Relaxed structures from a DFT study of the reaction B-O + HCl → B-Cl + H-O of one molecule with one B-O bond in borophosphosilicate glass with three B and two P to 14 Si (modelled as Si28B6P4O75)

They can include metastable forms, forms that only their symmetry keeps from distorting, and reference structures, such as a clean host or a free molecule. Many lattices were held, and may come from another functional. Learned potentials proposed many of the starting structures, and made any amorphous part.

A cell of the film after the reaction (6 B, 1 Cl, 1 H, 75 O, 4 P and 28 Si atoms), relaxed in r2SCAN+rVV10:
115
Lattice="11.6022 -0.2262 0.2442 -0.2275 11.764 -0.137 0.246 -0.1383 11.7051" pbc="T T T"
Si 5.801 8.641 0.067
O 1.415 8.764 0.071
O 4.758 9.841 0.318
O 10.787 0.591 0.439
O 8.355 1.553 0.483
O 5.154 7.21 0.515
O 2.415 3.394 0.707
O 9.8 3.687 0.71
Si 10.295 5.224 0.824
O 8.435 10.814 0.772
H 7.016 4.902 0.898
O 7.142 8.847 0.92
Si 9.351 0.483 1.179
O 4.657 0.609 1.314
O 0.151 5.526 1.273
O 4.252 4.912 1.532
O 9.197 6.14 1.545
P 1.882 9.072 1.512
B 7.948 9.772 1.504
O 2.515 10.512 1.483
Si 4.145 10.799 1.452
O 6.806 5.525 1.638
Si 5.258 6.165 1.742
P 2.965 4.073 1.867
O 2.78 8.052 2.059
O 0.529 9.225 2.279
B 0.889 5.821 2.373
B 8.184 5.961 2.508
O 2.052 5.106 2.637
O 9.529 0.824 2.762
O 8.283 9.677 2.814
O 4.895 10.454 2.83
O 3.404 3.095 3.006
O 5.107 6.749 3.202
O 7.796 7.108 3.183
O 0.516 6.754 3.289
Cl 8.452 4.497 3.603
Si 0.056 8.281 3.559
Si 8.514 8.411 3.793
O 10.084 8.128 3.931
O 7.503 0.739 4.151
P 9.07 0.67 4.253
Si 4.504 10.233 4.379
O 5.304 2.106 4.505
Si 3.806 2.696 4.535
O 2.905 10.371 4.458
Si 4.916 7.176 4.738
O 0.744 8.915 4.845
O 9.412 11.307 4.838
O 9.402 2.058 4.918
O 4.947 8.78 4.882
Si 6.262 1 5.184
O 2.853 1.548 5.152
O 0.3 1.934 5.217
O 3.488 6.607 5.232
O 7.833 8.662 5.237
O 5.247 11.367 5.267
O 3.721 4.02 5.442
Si 1.74 9.968 5.508
O 1.294 5.022 5.55
O 6.142 6.642 5.669
Si 2.848 5.298 5.912
O 1.063 11.368 5.947
Si 1.51 1.197 5.99
Si 10.562 2.404 6.012
O 10.674 4.015 6.072
B 11.584 5.015 6.077
Si 7.377 7.515 6.276
O 11.176 6.3 6.379
O 6.808 1.549 6.602
O 8.681 6.535 6.566
O 2.422 9.186 6.74
P 10.039 7.029 7.187
O 10.24 8.467 7.241
O 1.517 1.828 7.476
O 10.22 1.898 7.495
O 2.974 5.448 7.504
O 6.934 8.153 7.681
Si 6.853 1.294 8.194
Si 3.046 9.449 8.186
O 4.496 8.788 8.322
O 3.071 11.054 8.404
O 5.702 0.251 8.61
O 8.255 0.657 8.65
O 10.05 6.32 8.598
Si 5.8 7.97 8.798
Si 9.716 1.29 8.892
O 3.634 1.889 8.93
Si 2.043 2.24 8.943
Si 2.275 5.317 8.949
O 6.617 2.68 9.015
O 0.963 6.23 9.004
O 5.496 6.397 9.027
Si 4.225 0.408 9.216
O 1.804 3.799 9.193
O 2.087 8.816 9.296
O 10.674 0.148 9.508
B 4.747 5.587 9.821
Si 11.137 6.479 9.807
O 9.633 2.502 9.984
O 3.4 5.794 10.002
O 1.299 1.416 10.112
O 6.363 8.521 10.201
O 11.265 7.999 10.34
O 5.325 4.515 10.425
Si 0.967 9.123 10.388
Si 6.248 3.224 10.493
O 0.58 10.661 10.484
Si 11.75 0.125 10.723
O 4.238 0.207 10.819
O 10.643 5.551 10.993
O 7.632 3.668 11.272
O 5.561 2.108 11.428
Si 9.011 2.793 11.45
B 4.886 0.977 11.748

A cell of the film with the gas or its products, at a minimum along the reaction's path (6 B, 1 Cl, 1 H, 75 O, 4 P and 28 Si atoms), relaxed in r2SCAN+rVV10:
115
Lattice="11.586 -0.1033 0.2494 -0.1051 11.793 0.2544 0.2481 0.2535 11.7058" pbc="T T T"
O 8.42 1.188 0.412
Si 7.317 2.388 0.399
O -0.009 9.675 0.425
Si 1.86 6.99 0.707
O 2.165 8.613 0.782
O 0.28 6.744 0.877
O 1.899 11.088 0.879
O 5.936 1.764 0.994
O 9.572 8.004 1.046
Si 5.435 10.347 1.187
O 7.03 10.672 1.238
O 7.797 3.623 1.3
B 5.957 7.692 1.331
O 5.201 8.808 1.604
O 0.084 0.912 1.657
O 9.588 5.451 1.792
Si 10.401 6.814 1.778
Si 1.434 0.079 1.945
O 2.719 6.27 1.877
Si 8.962 4.069 2.325
O 4.774 11.359 2.268
Si 5.536 1.021 2.371
O 2.565 1.115 2.361
O 10.041 2.865 2.365
O 6.165 6.818 2.357
O 9.347 0.281 2.921
Si 10.521 1.414 2.866
O 6.831 0.886 3.298
O 4.54 1.919 3.276
O 10.668 7.343 3.322
B 3.193 1.746 3.369
O 1.054 10.786 3.361
Si 2.735 6.252 3.499
O 8.291 4.303 3.772
O 1.418 7.149 3.935
Si 5.71 7.077 3.908
Si 8.118 0.238 3.975
O 2.553 4.8 4.141
O 4.101 6.897 4.051
O 11.006 1.585 4.427
O 11.288 5.142 4.43
P 11.497 6.583 4.415
O 6.053 8.563 4.398
O 2.536 2.236 4.453
B 1.464 10.543 4.635
O 7.726 10.528 4.728
O 6.55 6.049 4.806
O 2.717 10.912 5.042
Si 7.569 4.837 5.103
O 8.534 1.176 5.234
Si 2.837 3.633 5.213
Si 6.506 9.719 5.41
O 0.567 9.936 5.465
O 5.277 10.756 5.645
Si 10.008 1.632 5.707
O 4.369 3.815 5.692
O 11.12 7.35 5.706
O 6.736 3.624 5.762
B 5.508 3.205 6.152
O 8.696 5.303 6.19
Si 0.306 8.602 6.317
Si 3.783 10.78 6.262
O 9.995 3.044 6.448
O 1.842 3.621 6.496
O 10.505 0.517 6.797
O 1.705 8.003 6.819
O 6.99 9.057 6.804
O 3.7 0.237 7.001
O 5.456 2.154 7.017
O 3.596 9.419 7.092
Si 9.454 4.33 7.248
B 2.783 8.44 7.545
O 0.896 1.393 7.742
O 10.877 8.79 7.754
Si 4.366 1.387 7.918
Si 1.709 2.803 7.881
O 10.778 5.023 7.938
P 11.024 0.764 8.258
O 3.17 2.374 8.432
O 8.397 3.95 8.395
Si 7.262 9.365 8.362
O 8.72 10.057 8.547
O 3.093 7.822 8.705
O 0.883 3.711 8.933
O 5.837 4.472 8.899
O 1.061 6.143 8.877
Si 10.255 9.714 8.891
O 6.079 10.335 8.885
O 3.58 5.272 8.964
O 11.128 11.094 9.014
O 10.207 1.606 9.118
O 5.101 0.836 9.234
O 7.274 8.012 9.229
P 11.576 4.903 9.292
B 4.906 5.388 9.304
Si 2.568 6.477 9.412
Si 7.349 4.297 9.548
O 5.261 6.49 10.048
Si 5.885 11.423 10.066
O 7.712 5.691 10.308
O 10.414 8.913 10.283
O 2.034 10.179 10.319
H 3.406 2.897 10.393
Si 6.773 7.002 10.378
O 10.776 4.961 10.502
O 7.38 11.859 10.515
O 7.26 3.102 10.603
O 2.558 6.663 11
O 5.142 10.829 11.382
Cl 3.356 3.395 11.582
P 1.747 10.09 11.741
O 6.749 7.747 11.802
Si 10.355 9.45 11.8
O 9.545 10.828 11.784
Si 8.228 11.732 11.893

A cell of the film with the gas or its products, at a minimum along the reaction's path (6 B, 1 Cl, 1 H, 75 O, 4 P and 28 Si atoms), relaxed in r2SCAN+rVV10:
115
Lattice="11.586 -0.1033 0.2494 -0.1051 11.793 0.2544 0.2481 0.2535 11.7058" pbc="T T T"
O -0.053 9.603 0.313
Si 7.43 2.272 0.414
O 8.511 1.045 0.454
Si 1.879 7 0.721
O 1.8 11.101 0.713
O 2.13 8.631 0.799
O 6.04 1.605 0.948
O 0.314 6.678 0.889
O 9.585 7.874 0.986
Si 5.398 10.294 1.226
O 7.001 10.585 1.268
O 7.839 3.487 1.374
B 5.963 7.673 1.374
O 5.145 8.755 1.627
O 0.061 0.88 1.708
Si 1.464 0.097 1.823
O 9.636 5.352 1.794
Si 10.424 6.727 1.766
O 2.756 6.304 1.885
O 2.617 1.181 2.053
O 4.769 11.311 2.323
Si 5.564 0.975 2.353
Si 8.973 4.013 2.386
O 6.191 6.826 2.421
O 10.059 2.825 2.516
O 9.333 0.241 3.008
Si 10.526 1.353 2.961
B 3.187 1.8 3.114
O 4.537 1.95 3.134
O 10.668 7.293 3.302
O 1.241 10.805 3.26
O 6.801 0.859 3.362
Si 2.748 6.277 3.508
O 8.254 4.348 3.785
O 1.421 7.161 3.938
Si 5.703 7.115 3.953
Si 8.096 0.239 4.053
O 4.092 6.941 4.084
O 2.455 2.264 4.161
O 2.571 4.831 4.158
P 11.503 6.59 4.429
O 6.034 8.61 4.43
O 11.02 1.488 4.526
O 11.309 5.149 4.506
B 1.54 10.585 4.568
O 6.52 6.088 4.875
O 7.719 10.545 4.86
Si 2.795 3.543 5.09
Si 7.535 4.863 5.121
O 2.739 10.995 5.069
O 8.511 1.223 5.279
O 0.596 9.96 5.33
Si 6.475 9.731 5.487
O 4.309 3.617 5.637
O 11.12 7.404 5.689
O 5.265 10.787 5.731
Si 9.992 1.625 5.776
O 6.69 3.647 5.755
B 5.495 3.165 6.163
O 8.688 5.313 6.182
O 1.766 3.429 6.347
Si 0.261 8.707 6.269
Si 3.763 10.853 6.318
O 10.02 3.057 6.481
O 10.421 0.515 6.904
O 1.594 8.127 6.945
O 6.905 9.024 6.872
O 3.68 0.342 7.022
O 5.509 2.202 7.129
Si 9.453 4.36 7.245
O 3.519 9.51 7.163
B 2.76 8.472 7.564
O 10.747 8.983 7.6
O 0.883 1.292 7.802
Si 1.653 2.72 7.788
O 10.78 5.087 7.908
Si 4.366 1.453 7.978
P 10.974 0.758 8.351
O 3.151 2.494 8.387
O 8.414 4.004 8.401
Si 7.152 9.334 8.435
O 3.227 7.678 8.57
O 8.602 10.044 8.627
O 0.892 3.72 8.806
O 1.113 6.129 8.834
Si 10.153 9.717 8.878
O 5.979 10.329 8.939
H 3.263 4.224 8.98
O 5.872 4.391 9.11
O 3.577 5.148 9.114
O 11.003 11.098 9.14
O 10.238 1.68 9.199
P 11.594 4.912 9.236
O 5.024 0.843 9.302
O 7.159 7.979 9.287
Si 2.59 6.484 9.413
Si 7.415 4.272 9.624
B 4.941 5.06 9.937
Si 5.809 11.42 10.123
O 5.228 6.41 10.249
O 10.39 8.794 10.186
O 2.03 10.025 10.241
O 7.74 5.683 10.386
O 10.843 4.948 10.475
Si 6.736 6.955 10.461
O 7.523 3.027 10.621
O 7.312 11.84 10.566
O 2.556 6.736 10.978
O 5.076 10.813 11.438
Cl 4.449 4.063 11.459
Si 10.319 9.315 11.715
P 1.704 10.037 11.66
O 9.454 10.655 11.71
O 6.798 7.75 11.868
Si 8.2 11.627 11.91

A cell of the film with the gas or its products, at a minimum along the reaction's path (6 B, 1 Cl, 1 H, 75 O, 4 P and 28 Si atoms), relaxed in r2SCAN+rVV10:
115
Lattice="11.586 -0.1033 0.2494 -0.1051 11.793 0.2544 0.2481 0.2535 11.7058" pbc="T T T"
O 8.431 1.136 0.417
Si 7.352 2.352 0.401
O -0.046 9.657 0.412
Si 1.808 6.965 0.759
O 2.116 8.586 0.821
O 1.869 11.062 0.837
O 0.228 6.716 0.886
O 5.937 1.765 0.967
O 9.541 7.984 1.055
Si 5.406 10.36 1.231
O 7.826 3.58 1.313
B 5.944 7.732 1.282
O 7.004 10.668 1.267
O 5.18 8.819 1.646
O 0.03 0.83 1.658
Si 10.369 6.813 1.818
Si 1.412 0.048 1.91
O 9.537 5.464 1.865
O 2.654 6.239 1.925
O 2.523 1.139 2.248
O 10.129 2.864 2.288
Si 9.001 4.021 2.326
O 6.196 6.817 2.254
O 4.763 11.389 2.307
Si 5.502 1.073 2.363
O 9.264 0.344 2.921
Si 10.499 1.404 2.855
O 4.464 2.001 3.182
O 6.762 0.997 3.347
B 3.119 1.805 3.26
O 10.695 7.365 3.344
O 1.087 10.754 3.329
Si 2.755 6.287 3.542
O 8.372 4.111 3.806
Si 5.768 7.043 3.819
Si 8.048 0.3 3.986
O 4.152 6.956 3.96
O 1.446 7.192 4.005
O 2.615 4.868 4.248
O 2.433 2.291 4.325
O 10.96 1.585 4.423
O 11.351 5.139 4.372
P 11.525 6.585 4.426
O 6.222 8.467 4.392
O 6.577 5.9 4.596
B 1.405 10.497 4.626
O 7.624 10.587 4.68
Si 7.586 4.742 5.055
O 2.626 10.858 5.11
Si 2.819 3.597 5.207
O 8.498 1.175 5.275
Si 6.502 9.683 5.397
O 0.448 9.887 5.385
O 5.163 10.565 5.638
Si 9.981 1.627 5.718
O 4.353 3.626 5.688
O 11.103 7.281 5.742
O 6.728 3.583 5.766
O 8.682 5.283 6.143
B 5.526 3.128 6.188
Si 0.154 8.627 6.331
Si 3.708 10.747 6.311
O 9.975 3.032 6.476
O 1.809 3.571 6.476
O 10.5 0.503 6.793
O 7.078 9.167 6.814
O 3.738 0.291 6.938
Cl 5.184 6.684 6.921
O 1.497 8.121 7.034
O 5.532 2.152 7.135
Si 9.414 4.333 7.242
O 3.428 9.494 7.28
B 2.617 8.502 7.701
O 10.61 8.851 7.651
O 0.888 1.355 7.757
Si 4.359 1.395 7.946
Si 1.696 2.774 7.878
H 4.684 7.384 7.886
O 10.73 5.023 7.951
P 11.013 0.74 8.259
O 3.157 2.377 8.406
O 8.323 3.999 8.369
Si 7.229 9.383 8.397
O 8.632 10.125 8.722
O 3.026 7.761 8.769
O 0.839 3.68 8.91
Si 10.176 9.725 8.912
O 5.993 10.275 8.94
O 0.994 6.106 8.955
O 11.112 11.064 9.008
O 10.187 1.575 9.118
O 5.765 4.378 9.06
O 3.508 5.186 9.122
O 7.234 7.968 9.167
O 5.016 0.781 9.271
P 11.515 4.849 9.307
B 4.848 5.32 9.407
Si 2.501 6.413 9.49
Si 7.326 4.285 9.582
O 5.217 6.472 10.081
Si 5.812 11.389 10.105
O 7.667 5.689 10.341
O 10.426 8.866 10.261
O 2.012 10.079 10.313
Si 6.735 7.007 10.359
O 10.701 4.856 10.509
O 7.304 11.848 10.542
O 7.354 3.066 10.603
O 2.52 6.611 11.072
O 5.083 10.817 11.436
O 6.701 7.856 11.728
P 1.713 10.044 11.735
O 9.486 10.765 11.738
Si 10.327 9.407 11.781
Si 8.192 11.694 11.89

A cell of the film with the gas or its products, at a minimum along the reaction's path (6 B, 1 Cl, 1 H, 75 O, 4 P and 28 Si atoms), relaxed in r2SCAN+rVV10:
115
Lattice="11.586 -0.1033 0.2494 -0.1051 11.793 0.2544 0.2481 0.2535 11.7058" pbc="T T T"
O 8.394 1.19 0.442
Si 7.308 2.398 0.428
O -0.048 9.633 0.479
Si 1.767 6.939 0.748
O 2.125 8.55 0.78
O 0.187 6.75 0.946
O 1.879 11.019 0.93
O 5.904 1.81 1.015
O 9.5 8.027 1.139
B 5.911 7.77 1.236
Si 5.391 10.392 1.185
O 7.797 3.625 1.332
O 6.987 10.704 1.264
O 5.146 8.854 1.598
O 11.611 0.718 1.924
O 9.511 5.481 1.895
O 2.63 6.191 1.891
Si 10.33 6.84 1.876
Si 1.399 0.036 1.971
O 6.147 6.841 2.194
O 2.509 1.131 2.303
O 10.112 2.857 2.254
Si 8.996 4.025 2.336
O 4.726 11.404 2.263
Si 5.48 1.064 2.384
Si 10.482 1.405 2.849
O 9.256 0.331 2.918
B 3.111 1.769 3.329
O 4.457 1.963 3.254
O 6.747 0.926 3.354
O 10.642 7.361 3.417
O 1.044 10.78 3.42
Si 2.719 6.222 3.507
O 8.404 4.07 3.834
Si 5.74 7.026 3.767
O 4.137 6.842 3.929
Si 8.047 0.257 3.988
O 1.423 7.149 3.962
O 2.53 4.805 4.211
O 10.925 1.607 4.417
O 2.428 2.233 4.406
O 11.305 5.117 4.397
O 6.09 8.482 4.355
O 6.684 5.965 4.502
P 11.508 6.559 4.455
B 1.399 10.493 4.701
O 7.65 10.527 4.684
Si 7.596 4.763 5.037
Si 2.769 3.587 5.229
O 2.635 10.837 5.161
O 8.485 1.115 5.291
Si 6.459 9.678 5.35
O 0.465 9.862 5.472
O 5.191 10.641 5.625
Si 9.959 1.614 5.721
O 6.677 3.637 5.716
O 4.304 3.699 5.699
O 11.161 7.247 5.798
B 5.484 3.187 6.166
O 8.657 5.29 6.164
Si 3.743 10.763 6.341
Si 0.321 8.541 6.376
O 9.907 3.014 6.481
O 1.773 3.571 6.508
O 10.531 0.507 6.786
O 1.77 8.027 6.825
O 6.956 9.031 6.767
Cl 5.041 6.584 6.892
H 5.96 7.503 6.905
O 3.749 0.308 6.965
O 5.509 2.205 7.103
Si 9.372 4.317 7.256
O 3.56 9.505 7.326
B 2.761 8.469 7.671
O 0.886 1.352 7.81
Si 4.373 1.431 7.947
Si 1.685 2.778 7.917
O 10.927 8.701 7.852
O 10.698 4.987 7.955
P 11.005 0.733 8.267
Si 7.248 9.353 8.336
O 3.157 2.388 8.43
O 8.279 3.991 8.384
O 8.724 9.984 8.51
O 0.826 3.688 8.946
O 0.971 6.121 8.873
O 2.956 7.84 8.851
Si 10.249 9.663 8.927
O 6.097 10.348 8.869
O 5.727 4.417 9.047
O 11.093 11.058 9.018
O 10.157 1.565 9.107
O 3.477 5.232 9.078
O 7.181 7.956 9.124
O 5.102 0.836 9.244
P 11.503 4.866 9.302
B 4.809 5.364 9.393
Si 2.458 6.445 9.468
Si 7.277 4.304 9.587
O 5.174 6.485 10.117
Si 5.89 11.428 10.061
O 7.635 5.711 10.334
Si 6.693 7.023 10.347
O 10.339 8.902 10.348
O 1.961 10.164 10.348
O 10.709 4.916 10.517
O 7.388 11.841 10.524
O 7.286 3.098 10.629
O 2.411 6.547 11.059
O 5.127 10.848 11.37
O 6.695 7.913 11.689
P 1.701 10.044 11.772
O 9.526 10.839 11.848
Si 10.304 9.444 11.865
Si 8.207 11.737 11.921

A cell of the film after the reaction (6 B, 1 Cl, 1 H, 75 O, 4 P and 28 Si atoms), relaxed in r2SCAN+rVV10:
115
Lattice="11.586 -0.1033 0.2494 -0.1051 11.793 0.2544 0.2481 0.2535 11.7058" pbc="T T T"
O 8.408 1.194 0.314
Si 7.286 2.375 0.318
O -0.012 9.61 0.42
Si 1.769 6.87 0.82
O 5.916 1.752 0.94
O 0.183 6.693 0.929
O 1.892 10.999 0.876
O 2.112 8.494 0.969
O 9.528 8.014 1.09
O 7.784 3.598 1.226
Si 5.473 10.33 1.174
O 7.058 10.693 1.219
B 6.018 7.703 1.292
O 0.031 0.826 1.635
O 5.256 8.8 1.627
O 9.488 5.456 1.818
Si 10.315 6.806 1.842
Si 1.405 0.039 1.93
O 2.616 6.056 1.914
O 2.527 1.125 2.233
O 4.787 11.356 2.228
Si 5.513 1.037 2.332
O 10.056 2.846 2.27
Si 8.936 4.016 2.275
O 6.23 6.781 2.269
Si 10.478 1.393 2.825
O 9.264 0.307 2.88
O 4.478 1.943 3.18
O 6.777 0.961 3.312
B 3.132 1.775 3.257
O 10.61 7.323 3.382
O 1.061 10.764 3.362
Si 2.726 6.215 3.532
O 8.284 4.151 3.741
Si 5.735 7.02 3.82
O 4.119 6.919 3.868
O 1.401 7.141 3.885
Si 8.053 0.245 3.957
O 2.446 2.275 4.311
O 2.598 4.847 4.324
O 6.152 8.47 4.341
O 10.95 1.574 4.388
O 11.308 5.103 4.388
P 11.497 6.548 4.428
B 1.505 10.495 4.629
O 7.605 10.536 4.637
O 6.517 5.921 4.686
Si 7.559 4.752 5.043
O 2.737 10.935 5.013
Si 2.837 3.551 5.234
O 8.524 1.084 5.266
Si 6.5 9.627 5.387
O 0.661 9.808 5.446
Si 9.997 1.578 5.703
O 4.373 3.567 5.702
O 6.748 3.557 5.745
O 5.204 10.528 5.743
O 11.173 7.268 5.757
O 8.69 5.258 6.114
B 5.559 3.132 6.226
Si 0.47 8.481 6.336
Si 3.719 10.816 6.314
O 9.937 2.982 6.459
O 1.84 3.5 6.508
O 1.874 7.812 6.712
O 7.171 9.029 6.728
O 3.788 0.437 6.832
O 10.597 0.485 6.771
Cl 4.539 7.351 6.944
Si 9.4 4.295 7.217
O 5.599 2.241 7.253
B 2.99 8.333 7.419
O 3.194 9.716 7.351
O 0.938 1.334 7.831
O 11.104 8.703 7.829
Si 1.74 2.753 7.932
O 10.733 4.959 7.927
Si 4.404 1.418 7.959
P 11.058 0.706 8.259
Si 7.366 9.29 8.298
O 8.309 3.992 8.355
O 3.2 2.375 8.491
O 8.832 9.964 8.499
O 6.159 10.227 8.84
O 0.88 3.695 8.934
O 5.756 4.589 8.889
O 0.941 6.13 8.934
O 2.756 8.022 8.931
Si 10.356 9.63 8.884
O 3.502 5.398 9.012
O 11.18 11.039 9.018
O 10.192 1.528 9.091
O 5.049 0.664 9.216
O 7.372 7.934 9.164
P 11.503 4.83 9.291
B 4.851 5.529 9.29
Si 7.262 4.321 9.516
Si 2.419 6.496 9.492
H 2.544 8.854 9.561
Si 5.912 11.308 10.019
O 5.232 6.61 10.055
O 10.446 8.854 10.303
O 7.647 5.663 10.353
Si 6.786 7.027 10.355
O 2.144 9.898 10.437
O 7.169 3.087 10.533
O 10.685 4.835 10.49
O 7.396 11.793 10.46
O 2.455 6.624 11.08
O 5.189 10.718 11.352
O 6.803 7.836 11.746
Si 10.331 9.415 11.805
O 9.568 10.817 11.761
Si 8.242 11.72 11.84
P 1.755 9.941 11.859

A cell of the film with the gas or its products, at a minimum along the reaction's path (6 B, 1 Cl, 1 H, 75 O, 4 P and 28 Si atoms), relaxed in r2SCAN+rVV10:
115
Lattice="11.6022 -0.2262 0.2442 -0.2275 11.764 -0.137 0.246 -0.1383 11.7051" pbc="T T T"
O 1.523 8.835 0.005
Si 5.837 8.552 0.103
O 10.803 0.417 0.334
O 8.44 1.532 0.325
O 4.829 9.787 0.332
O 5.197 7.132 0.561
O 9.881 3.648 0.653
O 8.348 10.786 0.711
O 2.595 3.342 0.829
Si 10.294 5.183 0.918
O 7.192 8.745 0.96
Si 9.356 0.423 1.053
O 0.223 5.502 1.2
O 4.806 0.589 1.294
Si 4.242 10.793 1.437
P 1.951 9.132 1.462
B 7.945 9.747 1.492
O 2.602 10.563 1.455
O 4.455 4.827 1.686
O 6.974 5.627 1.74
Si 5.425 6.128 1.82
P 3.097 4.097 1.964
O 9.34 5.874 2.006
O 2.816 8.102 2.039
O 0.578 9.289 2.203
B 0.97 5.864 2.284
B 8.059 6.205 2.344
O 9.551 0.772 2.633
O 2.17 5.232 2.555
O 8.316 9.71 2.799
O 4.98 10.432 2.819
O 3.372 3.217 3.231
O 0.533 6.797 3.182
O 5.153 6.807 3.239
O 7.883 7.173 3.285
Si 0.143 8.334 3.489
Si 8.608 8.51 3.843
O 10.178 8.241 3.932
P 9.114 0.685 4.131
O 7.55 0.836 4.062
Si 4.582 10.263 4.37
O 2.986 10.447 4.446
Cl 7.534 4.233 4.528
O 5.342 2.156 4.581
O 9.561 2.071 4.721
Si 3.85 2.747 4.711
Si 4.984 7.214 4.775
O 0.871 8.918 4.778
O 9.405 11.323 4.758
O 4.986 8.818 4.925
Si 6.35 1.036 5.161
O 0.4 1.912 5.208
O 5.358 11.392 5.228
O 2.947 1.546 5.298
O 3.585 6.589 5.282
O 7.949 8.736 5.3
H 8.318 4.83 5.356
O 1.361 5.009 5.46
Si 1.837 9.974 5.483
O 3.762 4.014 5.715
O 6.227 6.737 5.723
B 0.059 5.223 5.778
Si 10.634 2.393 5.901
O 10.725 4.017 5.928
Si 1.564 1.174 6.049
Si 2.866 5.343 5.992
O 1.125 11.341 5.976
Si 7.478 7.581 6.323
O 11.276 6.255 6.446
O 6.97 1.513 6.569
O 8.782 6.558 6.57
O 2.54 9.162 6.681
P 10.149 7.012 7.238
O 10.369 8.446 7.283
O 10.197 1.909 7.366
O 1.486 1.801 7.534
O 2.744 5.683 7.554
O 7.067 8.158 7.76
Si 6.926 1.275 8.165
Si 3.126 9.342 8.155
O 4.568 8.664 8.303
O 5.789 0.191 8.526
O 3.176 10.929 8.456
O 10.121 6.303 8.648
O 8.331 0.694 8.694
Si 9.816 1.31 8.811
Si 5.884 7.894 8.819
O 3.69 1.769 8.88
O 6.591 2.663 8.931
Si 2.129 2.202 8.961
O 5.61 6.308 9
Si 2.288 5.346 9.065
Si 4.333 0.32 9.194
O 2.019 3.772 9.187
O 2.103 8.666 9.19
O 10.8 0.156 9.366
O 0.906 6.066 9.428
B 4.823 5.545 9.818
O 9.847 2.519 9.906
O 3.492 5.844 10.011
Si 11.078 6.49 9.969
O 1.354 1.448 10.158
O 6.402 8.436 10.238
Si 1.046 9.108 10.308
O 0.73 10.661 10.293
Si 0.224 0.32 10.381
Si 6.338 3.211 10.441
O 5.329 4.444 10.415
O 11.288 8.041 10.365
O 4.404 0.167 10.798
O 7.769 3.65 11.064
O 10.348 5.778 11.196
Si 9.109 2.795 11.331
O 5.713 2.079 11.405
B 5.044 0.953 11.723

A cell of the film after the reaction (6 B, 1 Cl, 1 H, 75 O, 4 P and 28 Si atoms), relaxed in r2SCAN+rVV10:
115
Lattice="11.6022 -0.2262 0.2442 -0.2275 11.764 -0.137 0.246 -0.1383 11.7051" pbc="T T T"
O 1.747 8.832 0.048
O 8.472 1.577 0.169
O 5.058 9.919 0.245
O 10.808 0.466 0.528
O 5.242 7.249 0.569
O 7.384 8.759 0.687
Si 10.304 4.998 0.859
O 8.304 10.921 0.86
O 2.578 3.149 1.005
Si 9.302 0.561 1.111
O 5.052 0.716 1.221
O 0.192 5.279 1.223
O 2.802 10.731 1.311
Si 4.449 10.923 1.346
O 4.341 4.906 1.394
B 7.944 9.749 1.447
P 2.173 9.304 1.472
O 6.866 5.484 1.658
Si 5.374 6.124 1.722
P 3.122 4.103 1.955
O 9.174 5.195 1.975
O 3.065 8.353 2.133
B 0.989 5.848 2.161
B 8.033 5.9 2.228
O 0.799 9.553 2.192
O 2.184 5.246 2.502
O 9.347 1.159 2.631
O 0.672 7.006 2.782
O 8.13 9.566 2.774
O 5.072 10.532 2.775
O 8.046 6.964 3.075
O 5.101 6.638 3.209
O 3.647 3.463 3.287
Si 0.228 8.454 3.293
O 10.248 8.322 3.602
Si 8.648 8.34 3.68
O 7.361 0.915 4.039
P 8.929 0.818 4.104
Si 4.609 10.218 4.288
O 3.006 10.327 4.35
Cl 10.392 5.023 4.544
O 9.279 11.363 4.514
Si 5.017 7.153 4.718
O 0.861 8.823 4.72
Si 3.772 2.856 4.788
O 5.1 8.768 4.785
O 9.296 2.097 4.949
O 5.26 2.252 4.916
O 2.752 1.646 5.09
Si 6.252 1.022 5.242
O 0.169 1.93 5.188
O 8.098 8.478 5.186
O 5.255 11.374 5.228
O 1.27 5.329 5.304
O 3.624 6.644 5.359
Si 1.807 9.956 5.369
O 6.294 6.59 5.578
O 1.03 11.335 5.667
O 3.501 4.057 5.845
B 11.586 5.455 5.757
Si 1.417 1.17 5.873
Si 2.729 5.481 6.015
Si 10.382 2.038 6.183
Si 7.479 7.464 6.274
O 7.043 1.341 6.611
O 2.455 9.317 6.694
O 11.243 6.236 6.826
O 8.729 6.521 6.831
O 10.417 3.461 6.971
O 10.077 0.91 7.305
O 1.392 1.622 7.421
O 10.269 8.502 7.388
P 10.067 7.065 7.461
O 2.47 5.844 7.558
O 6.849 8.199 7.556
H 10.272 3.401 7.929
Si 6.819 1.158 8.196
Si 3.009 9.548 8.174
O 4.519 9.036 8.321
O 5.486 0.299 8.42
O 2.904 11.118 8.563
O 5.123 6.503 8.73
Si 5.708 8.009 8.677
Si 9.632 0.766 8.841
Si 1.842 2.218 8.843
O 8.063 0.366 8.866
O 6.612 2.61 8.879
O 1.531 3.786 8.895
O 10.042 6.471 8.92
O 3.442 1.958 8.953
Si 2.064 5.3 9.02
Si 4.115 0.511 9.227
O 2.054 8.761 9.202
O 9.755 2.249 9.559
B 4.72 5.534 9.611
O 10.558 -0.246 9.691
O 0.857 6.14 9.669
O 3.398 5.373 9.931
O 1.042 1.488 10.038
O 6.369 8.332 10.103
O 5.647 4.711 10.162
Si 11.051 6.638 10.197
Si 6.432 3.334 10.324
Si 1.136 9.181 10.447
O 11.335 8.18 10.571
O 0.852 10.741 10.579
Si 11.735 0.034 10.79
O 4.384 0.403 10.812
O 7.926 3.696 10.846
Si 9.2 2.73 11.023
O 5.714 2.332 11.369
O 10.303 6.01 11.46
B 5.117 1.158 11.695
Si 6.188 8.452 11.69
O 10.407 3.443 11.807
